Relaxed structures from a DFT study of C2 adsorbed on N-terminated ε-TaN(10-11)

They can include metastable forms and reference structures, such as a clean host or a free molecule. Learned potentials proposed many of the starting structures, and made any amorphous part.

A slab (C2N48Ta48), relaxed in rev-vdW-DF2 with the first 56 atoms held:
98
Lattice="10.7408 0 0 0 10.4199 0 0 0 22.5" pbc="T T F"
N 3.712 1.023 6
N 9.083 3.628 6
N 3.712 6.233 6
N 9.083 8.838 6
Ta 5.541 0 6.553
Ta 0.17 2.605 6.553
Ta 5.541 5.21 6.553
Ta 0.17 7.815 6.553
Ta 2.224 0 6.961
N 7.594 0.559 6.961
Ta 7.594 2.605 6.961
N 2.224 3.164 6.961
Ta 2.224 5.21 6.961
N 7.594 5.769 6.961
Ta 7.594 7.815 6.961
N 2.224 8.374 6.961
Ta 9.648 0 7.369
Ta 4.277 2.605 7.369
Ta 9.648 5.21 7.369
Ta 4.277 7.815 7.369
N 0.735 1.023 7.922
N 6.106 3.628 7.922
N 0.735 6.233 7.922
N 6.106 8.838 7.922
N 5.292 1.023 8.447
N 10.662 3.628 8.447
N 5.292 6.233 8.447
N 10.662 8.838 8.447
Ta 7.12 0 9
Ta 1.75 2.605 9
Ta 7.12 5.21 9
Ta 1.75 7.815 9
Ta 3.803 0 9.408
N 9.174 0.559 9.408
Ta 9.174 2.605 9.408
N 3.803 3.164 9.408
Ta 3.803 5.21 9.408
N 9.174 5.769 9.408
Ta 9.174 7.815 9.408
N 3.803 8.374 9.408
Ta 0.486 0 9.816
Ta 5.857 2.605 9.816
Ta 0.486 5.21 9.816
Ta 5.857 7.815 9.816
N 2.315 1.023 10.369
N 7.685 3.628 10.369
N 2.315 6.233 10.369
N 7.685 8.838 10.369
N 6.872 1.023 10.894
N 1.501 3.628 10.894
N 6.872 6.233 10.894
N 1.501 8.838 10.894
Ta 8.7 0 11.447
Ta 3.33 2.605 11.447
Ta 8.7 5.21 11.447
Ta 3.33 7.815 11.447
Ta 5.389 5.202 11.85
Ta 0.028 7.791 11.846
Ta 5.383 10.411 11.842
N 0.004 0.551 11.872
Ta 0.011 2.599 11.866
N 5.384 3.161 11.856
N 0.01 5.753 11.853
N 5.383 8.368 11.854
Ta 2.063 0.005 12.272
Ta 7.438 2.619 12.27
Ta 2.067 5.198 12.257
Ta 7.447 7.805 12.268
N 3.911 1.022 12.796
N 9.259 3.645 12.795
N 3.896 6.23 12.794
N 9.303 8.832 12.817
N 8.399 1.015 13.296
N 3.052 3.603 13.324
N 3.052 8.825 13.328
N 8.432 6.222 13.387
Ta 4.992 2.622 13.936
Ta 10.35 5.186 13.921
Ta 4.961 7.84 13.925
Ta 10.35 0.005 13.967
Ta 1.538 7.756 14.232
N 1.633 0.612 14.325
Ta 1.501 2.618 14.267
N 6.991 3.22 14.315
Ta 6.848 5.224 14.26
N 1.626 5.732 14.315
N 6.953 8.393 14.272
Ta 6.899 10.41 14.335
Ta 3.744 0.041 14.599
Ta 3.722 5.232 14.592
Ta 9.056 2.56 14.666
Ta 9.052 7.963 14.675
N 0.147 8.744 15.116
N 5.373 0.982 15.169
N 10.734 3.552 15.152
N 5.356 6.197 15.156
C 8.725 9.894 15.711
C 8.896 0.768 15.828

A slab (C2N48Ta48), relaxed in rev-vdW-DF2 with the first 56 atoms held:
98
Lattice="10.7408 0 0 0 10.4199 0 0 0 22.5" pbc="T T F"
N 3.712 1.023 6
N 9.083 3.628 6
N 3.712 6.233 6
N 9.083 8.838 6
Ta 5.541 0 6.553
Ta 0.17 2.605 6.553
Ta 5.541 5.21 6.553
Ta 0.17 7.815 6.553
Ta 2.224 0 6.961
N 7.594 0.559 6.961
Ta 7.594 2.605 6.961
N 2.224 3.164 6.961
Ta 2.224 5.21 6.961
N 7.594 5.769 6.961
Ta 7.594 7.815 6.961
N 2.224 8.374 6.961
Ta 9.648 0 7.369
Ta 4.277 2.605 7.369
Ta 9.648 5.21 7.369
Ta 4.277 7.815 7.369
N 0.735 1.023 7.922
N 6.106 3.628 7.922
N 0.735 6.233 7.922
N 6.106 8.838 7.922
N 5.292 1.023 8.447
N 10.662 3.628 8.447
N 5.292 6.233 8.447
N 10.662 8.838 8.447
Ta 7.12 0 9
Ta 1.75 2.605 9
Ta 7.12 5.21 9
Ta 1.75 7.815 9
Ta 3.803 0 9.408
N 9.174 0.559 9.408
Ta 9.174 2.605 9.408
N 3.803 3.164 9.408
Ta 3.803 5.21 9.408
N 9.174 5.769 9.408
Ta 9.174 7.815 9.408
N 3.803 8.374 9.408
Ta 0.486 0 9.816
Ta 5.857 2.605 9.816
Ta 0.486 5.21 9.816
Ta 5.857 7.815 9.816
N 2.315 1.023 10.369
N 7.685 3.628 10.369
N 2.315 6.233 10.369
N 7.685 8.838 10.369
N 6.872 1.023 10.894
N 1.501 3.628 10.894
N 6.872 6.233 10.894
N 1.501 8.838 10.894
Ta 8.7 0 11.447
Ta 3.33 2.605 11.447
Ta 8.7 5.21 11.447
Ta 3.33 7.815 11.447
Ta 5.385 5.208 11.844
Ta 0.029 7.786 11.844
Ta 5.385 -0.001 11.855
N 0.009 0.553 11.861
Ta 0.009 2.595 11.86
N 5.383 3.168 11.85
N 0.011 5.745 11.857
N 5.385 8.382 11.866
Ta 2.055 0 12.273
Ta 7.435 2.618 12.261
Ta 2.066 5.197 12.259
Ta 7.442 7.819 12.278
N 3.901 1.024 12.799
N 9.248 3.636 12.803
N 3.901 6.237 12.794
N 9.301 8.816 12.812
N 8.397 1.002 13.296
N 3.045 3.603 13.331
N 8.42 6.214 13.33
N 3.052 8.819 13.33
Ta 4.982 2.619 13.943
Ta 10.341 5.177 13.924
Ta 4.988 7.866 13.942
Ta 10.333 10.367 13.97
Ta 1.537 7.755 14.244
N 1.622 0.59 14.332
Ta 1.483 2.602 14.258
N 6.964 3.239 14.267
Ta 6.845 5.232 14.257
N 1.626 5.742 14.315
Ta 6.937 0.047 14.449
N 7.03 8.438 14.361
Ta 3.726 0.049 14.609
Ta 3.721 5.25 14.59
Ta 9.114 7.78 14.607
Ta 9.011 2.551 14.686
N 10.707 3.521 15.146
N 0.062 8.664 15.139
N 5.3 1.028 15.187
N 5.359 6.202 15.156
C 9.122 0.448 15.659
C 8.094 1.126 16.088
